Relaxed structures from a DFT study of P on Si's site at the perfect screw dislocation in SiC (F-43m)

They can include metastable forms and reference structures, such as a clean host or a free molecule. Learned potentials proposed many of the starting structures, and made any amorphous part.

Carriers that the clean core traps (288 C and 288 Si atoms, charge +2), relaxed in r2SCAN:
576
Lattice="16.3671 -15.1168 1.5399 15.8743 15.1168 -1.5401 0 0 12.3218" pbc="T T T"
Si 23.155 7.872 -0.757
C 10.639 7.19 -0.563
C 21.361 7.272 -0.599
Si 10.64 5.304 -0.514
Si 12.42 7.83 -0.461
Si 19.551 10.426 -0.465
C 14.233 4.71 -0.378
C 19.578 4.766 -0.443
Si 16.004 5.362 -0.376
C 15.998 7.246 -0.41
Si 17.775 7.896 -0.443
C 12.417 9.717 -0.433
C 17.769 9.781 -0.401
Si 14.192 10.366 -0.365
Si 14.257 2.824 -0.267
C 14.171 12.252 -0.255
Si 15.937 12.91 -0.225
Si 17.876 0.347 -0.021
Si 31.346 0.307 0.016
C 15.879 14.796 -0.03
C 10.925 -0.393 0.053
C 21.476 -0.276 0.069
Si 4.424 0.367 0.067
C 19.79 -2.801 0.332
Si 10.878 -2.28 0.299
C 4.374 2.248 0.298
Si 27.701 2.789 0.308
Si 21.572 -2.184 0.412
C 25.9 2.122 0.384
C 9.13 -2.992 0.523
Si 6.147 2.866 0.506
Si 9.097 -4.818 0.598
C 6.142 4.753 0.587
C 23.398 -5.343 0.679
Si 24.067 5.341 0.675
C 24.065 7.222 0.727
C 7.285 -5.365 0.835
Si 7.936 5.335 0.821
C 7.941 7.228 0.778
Si 25.184 -4.751 0.915
C 22.266 4.752 0.895
Si 9.735 7.825 0.932
C 25.157 -2.807 0.99
Si 22.23 2.897 0.952
Si 20.461 7.908 0.978
C 20.461 9.795 1.029
Si 5.423 -2.137 1.142
C 8.272 -0.464 1.123
C 9.804 2.143 1.079
C 11.55 4.684 1.071
Si 13.327 5.328 1.136
Si 18.675 5.392 1.107
C 13.32 7.215 1.097
C 18.677 7.273 1.08
Si 15.097 7.863 1.131
Si 11.518 10.342 1.092
C 3.651 -2.8 1.198
Si 26.955 -2.252 1.213
C 20.482 2.257 1.213
Si 11.573 2.795 1.183
C 16.905 4.739 1.174
C 15.088 9.749 1.166
Si 16.864 10.399 1.166
C 15.162 2.195 1.311
Si 16.919 2.855 1.285
C 16.836 12.284 1.28
C 26.838 -0.371 1.457
Si 1.754 0.339 1.547
Si 9.948 0.265 1.466
Si 15.223 0.309 1.521
Si 28.661 0.283 1.542
Si 20.503 0.396 1.499
C 13.476 -0.351 1.564
C 5.319 -0.258 1.576
C 18.784 -0.289 1.562
C 15.41 -12.922 1.744
Si 17.179 -12.267 1.769
C 17.092 -2.83 1.78
Si 13.519 -2.236 1.753
Si 18.855 -2.18 1.804
C 28.598 2.163 1.799
Si 3.476 2.873 1.841
C 17.155 -10.38 1.878
Si 13.581 -9.791 1.91
Si 18.931 -9.736 1.943
Si 15.348 -7.257 1.92
C 15.338 -5.369 1.886
Si 17.112 -4.722 1.89
C 11.757 -2.89 1.855
C 11.793 -10.441 1.969
C 13.567 -7.905 1.952
C 18.925 -7.847 1.972
C 20.705 -5.319 2.029
Si 11.765 -4.773 1.958
Si 8.182 -2.251 2.009
Si 9.986 -7.287 2.114
Si 20.707 -7.215 2.072
C 9.986 -5.411 2.118
C 22.5 -2.792 2.083
Si 6.999 0.443 2.107
C 7.053 2.307 2.099
Si 25.011 2.788 2.056
C 24.977 4.673 2.142
Si 22.495 -4.712 2.164
Si 23.157 7.876 2.321
Si 6.378 -4.696 2.439
C 23.19 2.218 2.394
C 8.857 4.696 2.434
C 26.103 -5.406 2.47
C 6.387 -2.797 2.536
Si 8.858 2.803 2.498
Si 21.357 5.387 2.477
C 10.635 7.207 2.517
C 21.365 7.265 2.479
Si 24.293 -2.276 2.587
C 19.578 4.763 2.638
Si 10.642 5.314 2.566
Si 12.418 7.837 2.619
Si 17.773 7.893 2.637
C 12.41 9.725 2.647
Si 19.548 10.42 2.614
C 27.871 -2.885 2.736
C 14.229 4.704 2.702
Si 16.001 5.358 2.705
C 15.996 7.243 2.67
C 17.767 9.777 2.678
Si 14.188 10.37 2.715
Si 2.729 -2.176 2.804
Si 29.642 -2.236 2.84
C 12.48 2.16 2.787
C 17.823 2.226 2.846
Si 14.249 2.816 2.814
Si 19.572 2.889 2.754
C 14.163 12.258 2.825
Si 15.932 12.913 2.857
C 29.591 -0.349 3.03
Si 23.02 0.521 2.972
C 10.733 -0.377 3.138
C 2.631 -0.294 3.054
C 16.13 -0.321 3.088
C 21.409 -0.264 3.112
Si 12.533 0.278 3.052
Si 17.868 0.342 3.059
Si 26.084 0.275 3.133
Si 31.35 0.308 3.076
Si 4.367 0.358 3.14
C 15.867 14.798 3.053
C 18.076 -12.892 3.288
Si 14.507 -12.299 3.316
C 14.421 -2.866 3.309
Si 16.181 -2.209 3.283
C 14.477 -10.412 3.427
Si 16.256 -9.762 3.426
Si 14.439 -4.752 3.418
C 19.769 -2.803 3.414
Si 10.835 -2.253 3.379
C 4.372 2.249 3.379
Si 27.707 2.801 3.405
C 19.827 -10.359 3.49
C 16.245 -7.874 3.462
Si 12.671 -7.286 3.51
Si 18.024 -7.231 3.495
C 12.666 -5.403 3.483
C 18.015 -5.339 3.457
Si 19.792 -4.703 3.525
Si 21.538 -2.176 3.503
C 24.405 -0.467 3.514
C 25.925 2.144 3.498
Si 10.898 -9.81 3.557
Si 21.607 -9.731 3.632
C 10.888 -7.932 3.608
C 21.606 -7.847 3.644
C 9.047 -2.823 3.599
Si 6.136 2.92 3.597
Si 9.066 -4.745 3.675
C 6.138 4.782 3.675
Si 23.398 -7.256 3.805
C 23.404 -5.366 3.761
Si 24.069 5.336 3.754
C 24.063 7.218 3.802
C 7.28 -5.352 3.915
Si 7.94 5.341 3.904
C 7.942 7.231 3.862
Si 25.216 -4.828 3.992
C 22.27 4.737 3.974
Si 9.736 7.824 4.031
C 25.245 -2.991 4.069
Si 22.221 2.879 4.102
Si 20.456 7.904 4.055
C 20.454 9.786 4.108
Si 5.425 -2.159 4.22
C 9.785 2.116 4.181
C 11.544 4.674 4.151
Si 13.324 5.323 4.216
Si 18.673 5.39 4.187
C 13.318 7.213 4.175
C 18.675 7.269 4.159
Si 15.096 7.862 4.21
C 15.088 9.749 4.244
Si 11.518 10.337 4.186
Si 16.865 10.401 4.244
C 3.65 -2.812 4.276
Si 27.003 -2.283 4.295
C 20.47 2.245 4.301
Si 11.563 2.78 4.27
C 16.904 4.738 4.254
C 15.16 2.193 4.389
Si 16.917 2.854 4.365
C 16.839 12.287 4.357
C 27.044 -0.391 4.543
C 13.473 -0.355 4.612
C 5.26 -0.293 4.633
C 18.757 -0.293 4.641
Si 1.752 0.339 4.637
Si 15.218 0.307 4.582
Si 28.746 0.28 4.625
Si 6.981 0.415 4.624
Si 20.484 0.369 4.6
Si 9.902 0.24 4.724
C 15.409 -12.923 4.82
Si 17.179 -12.268 4.848
Si 13.513 -2.241 4.821
C 11.751 -2.897 4.912
C 17.082 -2.834 4.863
Si 18.841 -2.182 4.888
C 28.619 2.163 4.881
Si 3.475 2.873 4.924
C 17.154 -10.382 4.957
Si 13.581 -9.788 4.994
Si 18.93 -9.739 5.022
C 13.567 -7.903 5.035
Si 15.347 -7.257 5.002
C 15.336 -5.37 4.969
Si 11.762 -4.779 5.026
Si 17.109 -4.724 4.972
C 11.798 -10.434 5.057
C 18.922 -7.852 5.051
C 20.698 -5.333 5.106
C 22.485 -2.831 5.136
Si 9.984 -7.29 5.176
Si 20.704 -7.224 5.151
C 9.982 -5.413 5.167
Si 22.485 -4.728 5.235
C 24.395 -0.497 5.189
C 7.043 2.238 5.157
Si 24.973 2.804 5.159
C 24.97 4.689 5.229
Si 8.176 -2.302 5.266
Si 23.155 7.87 5.401
Si 6.368 -4.711 5.526
Si 24.297 -2.329 5.502
C 8.848 4.689 5.513
C 26.102 -5.408 5.583
C 6.369 -2.825 5.638
C 8.266 -0.473 5.609
C 23.163 2.215 5.558
Si 8.838 2.794 5.577
Si 10.64 5.303 5.647
Si 21.352 5.396 5.56
C 10.639 7.189 5.598
C 21.362 7.267 5.553
C 19.576 4.763 5.718
Si 12.42 7.829 5.7
Si 17.774 7.896 5.717
C 12.417 9.716 5.728
Si 19.55 10.426 5.694
C 27.871 -2.894 5.841
Si 19.569 2.888 5.837
C 14.232 4.709 5.782
Si 16.003 5.362 5.785
C 15.997 7.246 5.75
C 17.768 9.781 5.759
Si 14.193 10.366 5.796
Si 2.734 -2.17 5.882
Si 29.64 -2.239 5.933
C 12.498 2.164 5.868
C 17.818 2.226 5.929
Si 14.256 2.823 5.894
C 14.172 12.252 5.906
Si 15.938 12.911 5.936
Si 26.042 0.244 6.038
C 29.596 -0.353 6.142
C 2.66 -0.287 6.139
Si 12.617 0.279 6.131
Si 17.851 0.341 6.137
C 15.88 14.796 6.131
C 10.925 -0.394 6.214
C 16.108 -0.321 6.172
C 21.376 -0.295 6.156
Si 31.349 0.307 6.175
Si 4.424 0.367 6.228
Si 23.1 0.402 6.157
C 18.074 -12.891 6.369
Si 14.515 -12.294 6.398
C 14.409 -2.862 6.39
Si 16.17 -2.209 6.363
C 14.482 -10.41 6.508
Si 16.259 -9.761 6.506
C 16.246 -7.875 6.542
C 18.014 -5.343 6.537
Si 14.433 -4.75 6.499
C 19.767 -2.814 6.489
Si 10.878 -2.282 6.46
C 4.374 2.248 6.459
Si 27.696 2.786 6.475
C 19.827 -10.358 6.572
Si 10.893 -9.801 6.64
Si 12.667 -7.28 6.591
Si 18.024 -7.232 6.575
C 12.657 -5.395 6.565
Si 19.791 -4.707 6.603
Si 21.536 -2.173 6.555
C 25.905 2.117 6.56
Si 21.607 -9.724 6.723
C 10.88 -7.915 6.69
C 21.607 -7.84 6.729
C 9.129 -2.993 6.684
Si 6.147 2.865 6.667
C 6.142 4.753 6.748
C 23.4 -5.349 6.84
Si 9.096 -4.819 6.758
Si 24.066 5.353 6.84
Si 23.401 -7.247 6.888
C 7.942 7.227 6.94
C 24.065 7.232 6.888
C 7.285 -5.367 6.994
Si 7.937 5.335 6.982
Si 25.189 -4.759 7.079
Si 22.244 2.928 7.135
C 22.261 4.78 7.058
Si 9.736 7.822 7.095
Si 20.46 7.911 7.136
C 25.172 -2.831 7.155
C 9.805 2.143 7.24
C 11.55 4.684 7.232
C 18.677 7.275 7.239
C 20.461 9.797 7.186
Si 5.423 -2.137 7.302
C 8.273 -0.464 7.284
Si 11.573 2.795 7.344
C 16.905 4.74 7.334
Si 13.327 5.328 7.297
Si 18.674 5.394 7.267
C 13.32 7.215 7.258
Si 15.097 7.863 7.292
C 15.088 9.749 7.328
Si 11.519 10.339 7.255
Si 16.864 10.399 7.327
C 3.65 -2.8 7.357
Si 26.964 -2.257 7.374
C 20.486 2.255 7.374
Si 16.917 2.856 7.447
C 16.836 12.285 7.441
C 15.16 2.195 7.474
C 26.865 -0.376 7.613
Si 9.948 0.265 7.627
Si 20.479 0.371 7.634
C 13.475 -0.351 7.729
C 5.319 -0.258 7.737
C 18.756 -0.293 7.72
Si 1.755 0.339 7.708
Si 15.221 0.31 7.686
Si 28.671 0.282 7.699
C 15.411 -12.922 7.904
Si 17.18 -12.267 7.93
C 17.083 -2.834 7.94
Si 13.519 -2.236 7.916
C 17.155 -10.38 8.038
C 15.336 -5.37 8.047
Si 17.109 -4.723 8.05
C 11.757 -2.889 8.017
Si 18.844 -2.182 7.961
C 28.605 2.162 7.96
Si 3.476 2.874 8.002
C 11.793 -10.442 8.133
Si 13.58 -9.792 8.072
Si 18.931 -9.736 8.103
C 13.567 -7.906 8.113
C 18.925 -7.847 8.132
Si 15.346 -7.258 8.081
Si 11.765 -4.772 8.119
Si 20.708 -7.214 8.232
C 20.706 -5.319 8.187
C 22.506 -2.792 8.228
Si 8.183 -2.25 8.17
Si 24.99 2.817 8.232
Si 9.987 -7.283 8.276
C 9.986 -5.408 8.279
Si 22.496 -4.707 8.318
Si 6.999 0.443 8.268
C 7.053 2.307 8.26
C 24.982 4.7 8.306
Si 23.157 7.886 8.482
C 26.105 -5.412 8.634
Si 6.378 -4.695 8.598
Si 23.134 0.451 8.617
C 23.176 2.314 8.619
C 8.857 4.696 8.595
Si 21.355 5.411 8.639
C 21.363 7.283 8.639
C 6.387 -2.796 8.696
Si 24.307 -2.269 8.733
Si 8.858 2.803 8.66
Si 10.643 5.314 8.728
C 10.635 7.206 8.68
C 19.578 4.771 8.796
C 15.997 7.244 8.831
Si 12.418 7.836 8.781
Si 17.774 7.894 8.798
C 12.41 9.725 8.81
C 17.768 9.778 8.839
Si 19.549 10.42 8.775
C 27.875 -2.889 8.899
C 12.48 2.161 8.949
Si 19.576 2.896 8.902
C 14.229 4.705 8.864
Si 16.001 5.359 8.866
Si 14.188 10.37 8.877
Si 2.729 -2.176 8.964
Si 29.643 -2.237 9.002
C 17.826 2.23 9.008
Si 14.249 2.817 8.977
C 14.162 12.258 8.989
Si 15.932 12.912 9.019
C 2.63 -0.293 9.216
C 29.594 -0.35 9.193
C 21.465 -0.246 9.216
Si 12.534 0.28 9.215
Si 17.872 0.348 9.217
Si 31.351 0.309 9.238
C 15.866 14.798 9.216
C 10.734 -0.376 9.3
C 16.136 -0.32 9.258
Si 26.097 0.274 9.271
Si 4.367 0.358 9.301
C 18.076 -12.891 9.449
Si 16.184 -2.208 9.446
Si 14.509 -12.298 9.476
C 14.424 -2.864 9.472
Si 10.836 -2.251 9.541
C 4.372 2.249 9.54
C 14.479 -10.411 9.588
Si 16.258 -9.761 9.587
C 16.246 -7.873 9.622
C 12.668 -5.399 9.645
C 18.017 -5.337 9.617
Si 14.441 -4.75 9.58
C 19.774 -2.799 9.566
Si 21.542 -2.152 9.628
C 24.422 -0.463 9.581
Si 27.712 2.804 9.56
C 19.828 -10.358 9.651
Si 10.901 -9.8 9.718
Si 12.673 -7.281 9.671
Si 18.025 -7.229 9.655
Si 19.795 -4.699 9.682
C 25.933 2.15 9.652
Si 21.607 -9.73 9.793
C 10.892 -7.923 9.77
C 21.607 -7.846 9.805
Si 9.067 -4.74 9.836
C 9.048 -2.82 9.76
Si 6.136 2.921 9.758
C 6.138 4.783 9.835
C 23.404 -5.363 9.919
Si 24.065 5.356 9.913
Si 23.398 -7.254 9.965
C 7.942 7.233 10.023
C 24.065 7.234 9.965
C 7.281 -5.345 10.077
C 22.262 4.78 10.14
Si 7.94 5.342 10.064
Si 25.216 -4.826 10.153
C 25.247 -2.992 10.226
Si 22.248 2.925 10.173
Si 9.736 7.826 10.193
Si 20.457 7.909 10.22
C 9.785 2.116 10.342
C 11.544 4.675 10.313
Si 18.675 5.392 10.347
C 13.318 7.213 10.337
C 18.676 7.272 10.321
C 20.454 9.789 10.272
Si 11.516 10.338 10.348
C 3.651 -2.811 10.437
Si 5.425 -2.159 10.381
C 20.49 2.276 10.447
Si 11.563 2.781 10.431
C 16.905 4.739 10.415
Si 13.324 5.324 10.378
Si 15.097 7.862 10.371
C 15.089 9.749 10.406
Si 16.866 10.401 10.406
Si 27.002 -2.286 10.453
Si 16.919 2.856 10.525
C 16.84 12.287 10.519
C 15.163 2.195 10.551
C 27.042 -0.39 10.7
Si 15.223 0.31 10.748
Si 20.519 0.413 10.666
C 13.477 -0.353 10.776
C 5.26 -0.293 10.794
C 18.804 -0.285 10.808
Si 1.752 0.339 10.799
Si 28.747 0.281 10.786
Si 6.981 0.416 10.784
Si 9.902 0.241 10.886
C 15.411 -12.922 10.981
Si 17.18 -12.267 11.009
C 17.097 -2.826 11.026
Si 13.517 -2.238 10.984
Si 18.863 -2.179 11.047
C 28.622 2.164 11.039
C 17.155 -10.381 11.118
C 15.341 -5.366 11.13
Si 17.115 -4.719 11.132
C 11.754 -2.894 11.073
Si 3.475 2.873 11.085
C 11.802 -10.43 11.216
Si 13.585 -9.785 11.154
Si 18.932 -9.737 11.183
C 13.571 -7.9 11.196
C 18.924 -7.849 11.212
Si 15.35 -7.254 11.163
Si 11.765 -4.775 11.187
Si 9.987 -7.283 11.336
Si 20.705 -7.221 11.31
C 9.985 -5.407 11.328
C 20.7 -5.328 11.265
C 22.487 -2.822 11.291
C 24.392 -0.482 11.254
C 7.043 2.238 11.318
Si 24.994 2.816 11.285
Si 22.486 -4.723 11.39
Si 8.176 -2.301 11.428
C 24.972 4.695 11.382
Si 24.292 -2.318 11.639
C 26.101 -5.406 11.745
Si 6.368 -4.708 11.688
C 23.159 2.271 11.664
Si 8.838 2.795 11.738
C 8.848 4.69 11.674
Si 21.355 5.4 11.719
C 6.369 -2.823 11.799
C 8.265 -0.472 11.77
Si 22.994 0.483 11.803
C 27.867 -2.892 12.004
Si 2.735 -2.17 12.044
C 12.498 2.164 12.029
Si 19.574 2.893 11.987
Si 29.637 -2.239 12.096
C 17.825 2.228 12.087
Si 26.042 0.259 12.185
C 29.589 -0.352 12.306
C 2.66 -0.287 12.3
C 16.127 -0.317 12.332
Si 12.617 0.28 12.292
C 18.074 -12.891 12.531
Si 16.18 -2.205 12.525
Si 14.517 -12.293 12.558
C 14.416 -2.859 12.551
C 14.484 -10.408 12.668
C 19.828 -10.357 12.733
Si 16.26 -9.759 12.667
C 16.249 -7.872 12.703
Si 18.027 -7.229 12.736
C 12.66 -5.393 12.725
C 18.02 -5.337 12.699
Si 14.437 -4.747 12.66
Si 10.896 -9.796 12.796
C 10.883 -7.912 12.85
Si 12.67 -7.278 12.751
Si 19.799 -4.702 12.764
Si 21.607 -9.723 12.884
C 21.607 -7.838 12.889
Si 23.401 -7.245 13.048
